Relaxed structures from a DFT study of Ag on W's site at the 1/2⟨111⟩ edge dislocation in W (Im-3m)

They can include metastable forms and reference structures, such as a clean host or a free molecule. Learned potentials proposed many of the starting structures, and made any amorphous part.

The defect in the dipole's cell (AgW608), relaxed in PBEsol with the first 428 atoms held:
609
Lattice="39.8148 0 0 0.4843 31.2347 -2.5757 0 0 7.7272" pbc="T T T"
W 0.711 15.689 -1.291
W 3.355 15.82 -1.294
W 16.659 15.759 -1.286
W 6.01 15.929 -1.294
W 14.012 15.882 -1.284
W 8.679 15.984 -1.291
W 11.351 15.967 -1.287
W 0.592 20.234 -1.29
W 3.272 20.339 -1.292
W 16.762 20.297 -1.286
W 5.967 20.417 -1.292
W 11.377 20.444 -1.288
W 14.076 20.389 -1.286
W 8.672 20.455 -1.29
W 0.388 24.712 -1.285
W 3.152 24.807 -1.289
W 16.925 24.777 -1.291
W 5.909 24.88 -1.291
W 8.663 24.918 -1.29
W 11.415 24.911 -1.289
W 14.168 24.861 -1.289
W 37.164 28.962 -1.287
W 40.011 29.091 -1.287
W 3.028 29.21 -1.289
W 17.08 29.177 -1.29
W 5.849 29.31 -1.29
W 14.257 29.289 -1.29
W 8.653 29.368 -1.291
W 11.45 29.361 -1.29
W 5.374 9.097 -0.057
W 7.901 9.272 -0.063
W 0.574 0.068 -0.001
W 17.627 0.074 -0.002
W 3.426 0.197 -0.001
W 14.772 0.211 -0.003
W 6.273 0.311 -0.003
W 11.928 0.324 0
W 9.102 0.365 -0.002
W 26.237 4.12 -0.001
W 29.012 4.095 0
W 31.789 4.123 0.001
W 23.455 4.192 0
W 34.573 4.195 0
W 20.657 4.295 0.002
W 37.372 4.295 -0.003
W 0.37 4.408 -0.006
W 17.84 4.415 0.005
W 3.21 4.536 -0.01
W 14.991 4.553 0.006
W 6.105 4.687 -0.01
W 12.079 4.715 -0.001
W 9.093 4.819 0
W 23.569 8.638 -0.002
W 26.292 8.576 -0.002
W 29.019 8.553 -0.001
W 31.748 8.574 0.001
W 34.474 8.634 0.002
W 20.855 8.729 0.001
W 37.193 8.722 -0.002
W 18.154 8.838 0.008
W 39.901 8.827 -0.008
W 2.76 8.949 -0.023
W 15.489 8.968 0.026
W 10.375 9.293 0.041
W 37.052 13.234 0.002
W 21.007 13.252 -0.003
W 18.364 13.384 -0.001
W 39.701 13.363 0
W 2.523 13.502 -0.004
W 15.731 13.528 0.002
W 5.157 13.643 -0.005
W 7.801 13.742 -0.004
W 13.098 13.666 0.002
W 10.452 13.753 0
W 39.592 17.923 -0.003
W 2.43 18.047 -0.005
W 5.097 18.148 -0.005
W 15.82 18.071 0.002
W 7.779 18.21 -0.003
W 10.468 18.217 0
W 13.151 18.166 0.002
W 39.41 22.452 0.003
W 2.308 22.552 -0.002
W 5.031 22.632 -0.004
W 15.933 22.578 -0.001
W 7.758 22.681 -0.003
W 10.486 22.687 -0.001
W 13.212 22.651 0
W 39.164 26.873 0.003
W 2.158 26.983 0
W 16.072 27.02 -0.002
W 4.952 27.076 -0.002
W 7.733 27.134 -0.003
W 10.508 27.145 -0.002
W 13.285 27.104 -0.001
W 21.919 31.124 0
W 36.119 31.087 -0.002
W 38.972 31.217 -0.001
W 12.895 9.13 0.063
W 7.845 6.914 1.249
W 25.276 1.925 1.288
W 28.078 1.872 1.288
W 30.875 1.887 1.288
W 22.458 2.027 1.288
W 33.685 1.962 1.288
W 36.509 2.071 1.286
W 19.623 2.152 1.289
W 39.346 2.193 1.285
W 2.385 2.325 1.284
W 16.77 2.29 1.288
W 13.895 2.44 1.286
W 5.261 2.468 1.286
W 8.141 2.579 1.282
W 11.014 2.568 1.288
W 28.098 6.325 1.287
W 30.85 6.332 1.288
W 22.591 6.436 1.289
W 25.346 6.362 1.287
W 33.605 6.383 1.288
W 19.829 6.534 1.292
W 36.365 6.465 1.286
W 17.058 6.646 1.3
W 39.13 6.564 1.281
W 2.091 6.674 1.271
W 4.908 6.789 1.259
W 14.248 6.765 1.31
W 11.331 6.902 1.325
W 25.418 10.831 1.284
W 28.12 10.79 1.286
W 30.826 10.796 1.288
W 33.528 10.847 1.29
W 22.728 10.913 1.284
W 36.219 10.936 1.29
W 20.054 11.022 1.287
W 38.894 11.047 1.287
W 17.401 11.149 1.293
W 1.731 11.175 1.279
W 4.355 11.326 1.27
W 14.775 11.3 1.302
W 6.958 11.479 1.267
W 9.565 11.543 1.288
W 12.173 11.461 1.306
W 38.766 15.598 1.287
W 1.592 15.734 1.284
W 17.539 15.714 1.289
W 14.896 15.844 1.292
W 4.239 15.86 1.281
W 12.24 15.945 1.29
W 6.899 15.955 1.283
W 9.57 15.986 1.287
W 1.483 20.271 1.284
W 4.169 20.369 1.283
W 6.868 20.435 1.285
W 12.278 20.431 1.289
W 14.973 20.361 1.29
W 9.574 20.457 1.287
W 1.309 24.746 1.289
W 4.072 24.835 1.286
W 15.086 24.836 1.286
W 6.828 24.898 1.285
W 9.58 24.921 1.286
W 12.332 24.899 1.287
W 38.115 29.006 1.289
W 1.141 29.131 1.288
W 18.025 29.135 1.285
W 3.97 29.246 1.286
W 6.786 29.336 1.285
W 12.383 29.343 1.285
W 15.196 29.255 1.286
W 9.586 29.374 1.285
W 3.644 8.994 2.544
W 6.228 9.16 2.504
W 8.746 9.3 2.54
W 18.579 0.028 2.575
W 1.525 0.112 2.575
W 4.377 0.238 2.574
W 15.724 0.166 2.573
W 7.218 0.338 2.571
W 12.874 0.291 2.574
W 10.042 0.362 2.574
W 27.163 4.106 2.575
W 29.937 4.099 2.576
W 32.716 4.143 2.576
W 24.384 4.164 2.575
W 35.505 4.226 2.575
W 21.591 4.258 2.577
W 38.308 4.331 2.572
W 1.313 4.449 2.568
W 18.781 4.373 2.579
W 15.946 4.505 2.583
W 4.167 4.583 2.566
W 7.089 4.737 2.574
W 13.058 4.661 2.581
W 10.076 4.81 2.566
W 24.476 8.614 2.573
W 27.2 8.563 2.574
W 29.928 8.555 2.576
W 32.656 8.59 2.577
W 21.758 8.696 2.575
W 35.381 8.661 2.577
W 19.052 8.8 2.581
W 38.098 8.755 2.572
W 0.982 8.865 2.564
W 16.375 8.921 2.593
W 13.754 9.07 2.625
W 11.222 9.255 2.642
W 35.28 13.158 2.579
W 19.244 13.339 2.574
W 37.936 13.276 2.577
W 0.766 13.408 2.574
W 16.608 13.479 2.577
W 3.401 13.55 2.571
W 13.976 13.623 2.578
W 6.037 13.683 2.571
W 11.336 13.732 2.577
W 8.685 13.758 2.573
W 0.66 17.966 2.572
W 16.705 18.033 2.577
W 3.317 18.084 2.57
W 14.043 18.138 2.578
W 5.99 18.174 2.571
W 8.675 18.219 2.573
W 11.364 18.205 2.576
W 0.498 22.487 2.577
W 16.838 22.548 2.574
W 3.215 22.581 2.572
W 14.12 22.63 2.576
W 5.939 22.653 2.572
W 8.667 22.688 2.573
W 11.395 22.68 2.575
W 40.102 26.911 2.577
W 3.09 27.016 2.574
W 17.005 26.986 2.572
W 5.88 27.1 2.573
W 8.658 27.144 2.573
W 11.433 27.137 2.574
W 14.212 27.08 2.574
W 37.07 31.13 2.574
W 20.015 31.216 2.575
W 3.022 6.712 3.841
W 5.87 6.835 3.829
W 5.223 11.382 3.842
W 7.826 11.514 3.846
W 26.212 1.9 3.864
W 29.01 1.869 3.864
W 31.81 1.906 3.864
W 23.399 1.989 3.863
W 34.625 1.996 3.863
W 20.57 2.109 3.864
W 37.454 2.111 3.861
W 0.48 2.236 3.86
W 17.724 2.243 3.864
W 3.342 2.372 3.86
W 14.856 2.39 3.862
W 6.223 2.512 3.862
W 11.973 2.532 3.86
W 9.099 2.584 3.859
W 26.263 6.345 3.862
W 29.015 6.322 3.863
W 31.768 6.345 3.864
W 23.51 6.408 3.863
W 34.524 6.407 3.863
W 20.75 6.499 3.866
W 37.286 6.497 3.86
W 0.238 6.599 3.854
W 17.984 6.607 3.872
W 15.193 6.724 3.884
W 8.96 6.919 3.85
W 12.319 6.864 3.899
W 26.318 10.813 3.861
W 29.022 10.786 3.862
W 31.728 10.808 3.864
W 23.624 10.882 3.859
W 34.427 10.874 3.866
W 20.943 10.983 3.861
W 37.113 10.971 3.865
W 18.283 11.105 3.866
W 39.78 11.088 3.86
W 2.609 11.222 3.852
W 15.648 11.246 3.874
W 13.041 11.413 3.883
W 10.437 11.53 3.874
W 37.005 15.508 3.865
W 39.646 15.643 3.862
W 18.419 15.668 3.863
W 2.473 15.778 3.858
W 15.778 15.802 3.867
W 5.124 15.897 3.857
W 13.127 15.916 3.867
W 7.788 15.974 3.86
W 10.46 15.981 3.864
W 39.518 20.195 3.863
W 2.377 20.306 3.859
W 15.868 20.331 3.865
W 5.068 20.395 3.859
W 7.77 20.447 3.861
W 13.178 20.412 3.865
W 10.476 20.453 3.863
W 39.28 24.678 3.868
W 2.231 24.778 3.863
W 16.005 24.808 3.861
W 4.99 24.859 3.861
W 7.746 24.911 3.861
W 10.498 24.919 3.862
W 13.25 24.882 3.862
W 39.063 29.049 3.864
W 18.971 29.092 3.86
W 2.086 29.171 3.863
W 16.137 29.217 3.861
W 4.91 29.28 3.861
W 13.319 29.319 3.861
W 7.72 29.356 3.861
W 10.518 29.371 3.861
W 16.676 0.12 5.149
W 5.325 0.277 5.149
W 13.822 0.253 5.149
W 8.161 0.356 5.148
W 36.438 4.259 5.149
W 39.246 4.369 5.146
W 2.259 4.491 5.142
W 5.133 4.634 5.141
W 11.078 4.768 5.137
W 25.384 8.593 5.149
W 39.001 8.79 5.146
W 1.873 8.905 5.135
W 4.513 9.043 5.108
W 7.064 9.223 5.073
W 20.125 13.295 5.148
W 1.645 13.455 5.149
W 4.278 13.598 5.146
W 6.918 13.717 5.147
W 38.711 17.879 5.149
W 1.544 18.008 5.147
W 4.206 18.118 5.146
W 6.884 18.195 5.147
W 4.122 22.608 5.147
W 6.848 22.669 5.148
W 17.939 26.949 5.147
W 6.806 27.119 5.148
W 9.583 27.148 5.149
W 15.141 27.052 5.149
W 39.438 0.025 5.15
W 2.475 0.155 5.151
W 10.984 0.347 5.151
W 25.311 4.14 5.151
W 28.088 4.098 5.151
W 30.863 4.108 5.152
W 22.524 4.224 5.152
W 33.644 4.167 5.151
W 19.72 4.334 5.154
W 16.896 4.459 5.158
W 14.028 4.606 5.156
W 8.095 4.783 5.159
W 28.11 8.556 5.15
W 30.838 8.562 5.152
W 33.565 8.611 5.153
W 22.663 8.666 5.15
W 36.287 8.69 5.151
W 19.952 8.763 5.154
W 17.263 8.878 5.163
W 14.616 9.017 5.187
W 12.057 9.2 5.225
W 9.556 9.3 5.156
W 36.167 13.195 5.154
W 38.819 13.319 5.152
W 17.486 13.431 5.151
W 14.854 13.577 5.154
W 12.218 13.703 5.154
W 9.568 13.762 5.15
W 17.589 17.992 5.153
W 14.932 18.106 5.154
W 9.572 18.221 5.15
W 12.259 18.189 5.153
W 1.403 22.52 5.151
W 15.027 22.606 5.151
W 9.577 22.69 5.15
W 12.304 22.668 5.151
W 38.225 26.834 5.155
W 1.223 26.947 5.152
W 4.022 27.047 5.15
W 12.358 27.123 5.15
W 35.168 31.045 5.15
W 20.968 31.17 5.151
W 38.021 31.173 5.15
W 27.145 1.883 6.44
W 29.943 1.875 6.44
W 32.746 1.932 6.439
W 24.338 1.955 6.439
W 35.567 2.032 6.438
W 21.515 2.067 6.44
W 18.675 2.197 6.44
W 38.399 2.151 6.436
W 1.431 2.28 6.436
W 15.814 2.339 6.439
W 4.301 2.42 6.437
W 12.933 2.49 6.436
W 7.182 2.55 6.436
W 10.057 2.582 6.439
W 27.181 6.332 6.438
W 29.933 6.325 6.439
W 24.428 6.383 6.439
W 32.686 6.362 6.44
W 35.444 6.435 6.438
W 21.671 6.467 6.441
W 38.208 6.53 6.435
W 1.163 6.636 6.426
W 18.907 6.569 6.446
W 3.961 6.749 6.413
W 6.849 6.882 6.393
W 27.219 10.799 6.437
W 29.924 10.788 6.439
W 32.629 10.825 6.441
W 21.835 10.947 6.436
W 24.52 10.855 6.435
W 35.324 10.903 6.442
W 38.005 11.008 6.439
W 0.849 11.131 6.433
W 19.167 11.063 6.44
W 16.523 11.196 6.447
W 3.483 11.273 6.424
W 6.089 11.435 6.417
W 8.694 11.537 6.429
W 37.886 15.553 6.44
W 16.128 6.685 6.456
W 13.293 6.811 6.466
W 10.273 6.922 6.451
W 13.906 11.357 6.457
W 11.304 11.501 6.455
W 27.276 19.727 -1.296
W 29.878 19.721 -1.279
W 32.495 19.819 -1.259
W 24.674 19.873 -1.319
W 22.065 20.042 -1.302
W 35.104 19.977 -1.272
W 37.744 20.111 -1.282
W 19.423 20.18 -1.292
W 25.319 24.411 -1.333
W 34.64 24.494 -1.26
W 22.473 24.558 -1.311
W 37.434 24.605 -1.275
W 19.689 24.676 -1.298
W 25.674 28.74 -1.29
W 28.546 28.656 -1.285
W 31.422 28.702 -1.284
W 34.302 28.829 -1.285
W 22.79 28.899 -1.29
W 19.924 29.046 -1.291
W 28.555 24.319 -1.239
W 31.759 24.381 -1.233
W 26.517 22.024 -0.133
W 29.025 13.023 -0.001
W 31.712 13.049 0.003
W 23.664 13.135 -0.006
W 26.338 13.053 -0.004
W 34.389 13.127 0.003
W 26.373 17.53 -0.007
W 29.028 17.485 0
W 31.671 17.537 0.006
W 23.738 17.662 -0.01
W 34.312 17.651 0.007
W 21.106 17.809 -0.005
W 36.947 17.79 0.002
W 18.47 17.947 0
W 29.002 21.963 0.026
W 23.965 22.218 -0.048
W 34.069 22.205 0.042
W 36.718 22.337 0.017
W 21.326 22.364 -0.02
W 18.643 22.482 -0.005
W 27.548 26.45 0.005
W 30.53 26.475 0.006
W 24.587 26.623 -0.011
W 33.478 26.619 0.013
W 21.709 26.783 -0.011
W 36.342 26.752 0.01
W 18.878 26.911 -0.005
W 27.612 30.892 0
W 30.435 30.888 0.003
W 24.777 30.985 -0.002
W 33.272 30.97 0.002
W 31.504 22.034 0.101
W 26.307 24.363 1.245
W 25.467 15.322 1.282
W 28.135 15.261 1.285
W 30.809 15.271 1.291
W 22.816 15.438 1.282
W 33.471 15.35 1.294
W 36.122 15.467 1.291
W 20.176 15.573 1.285
W 28.15 19.705 1.279
W 30.756 19.747 1.314
W 25.542 19.822 1.258
W 33.36 19.87 1.313
W 22.94 19.99 1.268
W 35.979 20.024 1.3
W 20.309 20.137 1.28
W 38.628 20.154 1.29
W 17.651 20.26 1.288
W 29.728 24.321 1.337
W 32.741 24.419 1.325
W 23.417 24.516 1.258
W 35.578 24.531 1.311
W 20.615 24.638 1.273
W 38.358 24.641 1.296
W 17.847 24.746 1.283
W 26.633 28.7 1.287
W 29.502 28.655 1.295
W 32.381 28.74 1.29
W 23.752 28.844 1.286
W 35.259 28.874 1.291
W 20.876 28.999 1.285
W 27.338 21.969 2.468
W 24.826 22.159 2.503
W 22.213 22.32 2.549
W 27.234 13.038 2.572
W 29.922 13.025 2.576
W 24.554 13.103 2.57
W 32.607 13.07 2.579
W 21.891 13.21 2.571
W 27.255 17.508 2.569
W 29.91 17.484 2.577
W 24.62 17.617 2.568
W 32.553 17.572 2.584
W 35.191 17.697 2.582
W 21.984 17.758 2.568
W 37.828 17.835 2.576
W 19.351 17.903 2.575
W 32.342 22.103 2.649
W 34.943 22.251 2.609
W 19.54 22.445 2.566
W 37.61 22.376 2.586
W 28.54 26.419 2.587
W 31.533 26.525 2.585
W 25.569 26.557 2.568
W 22.66 26.735 2.564
W 34.439 26.668 2.589
W 37.286 26.794 2.583
W 19.818 26.871 2.568
W 25.725 30.946 2.573
W 28.555 30.878 2.577
W 31.379 30.908 2.579
W 34.221 31.007 2.576
W 22.876 31.073 2.575
W 29.817 21.952 2.688
W 23.807 19.929 3.838
W 27.326 24.295 3.83
W 24.358 24.478 3.827
W 21.543 24.598 3.845
W 26.356 15.294 3.858
W 29.026 15.258 3.863
W 31.697 15.293 3.867
W 23.698 15.396 3.856
W 34.356 15.387 3.868
W 21.056 15.527 3.859
W 29.025 19.688 3.862
W 26.424 19.786 3.85
W 31.627 19.779 3.897
W 34.23 19.926 3.884
W 21.188 20.092 3.853
W 36.862 20.068 3.872
W 18.539 20.221 3.861
W 30.817 24.341 3.914
W 33.704 24.46 3.896
W 36.51 24.568 3.88
W 18.768 24.712 3.856
W 27.589 28.669 3.862
W 30.461 28.668 3.871
W 24.711 28.792 3.862
W 33.343 28.784 3.866
W 21.832 28.949 3.861
W 36.215 28.92 3.866
W 25.63 22.102 5.045
W 28.129 13.026 5.15
W 25.446 13.077 5.146
W 22.776 13.171 5.146
W 28.14 17.483 5.149
W 25.493 17.568 5.141
W 22.861 17.709 5.142
W 20.23 17.857 5.149
Ag 28.168 21.992 5.096
W 23.083 22.27 5.115
W 20.433 22.405 5.139
W 17.741 22.516 5.147
W 26.553 26.495 5.149
W 23.623 26.681 5.141
W 20.761 26.828 5.142
W 26.67 30.915 5.149
W 30.818 13.035 5.153
W 33.499 13.096 5.155
W 30.794 17.504 5.159
W 33.434 17.608 5.159
W 36.07 17.744 5.155
W 33.207 22.157 5.208
W 35.83 22.296 5.174
W 38.508 22.413 5.159
W 29.536 26.429 5.152
W 32.509 26.572 5.169
W 35.393 26.71 5.163
W 29.494 30.879 5.154
W 32.324 30.935 5.154
W 23.828 31.028 5.15
W 30.7 21.991 5.263
W 27.246 15.275 6.436
W 29.918 15.26 6.442
W 32.585 15.319 6.445
W 24.583 15.357 6.433
W 35.24 15.426 6.443
W 21.936 15.482 6.434
W 19.297 15.62 6.438
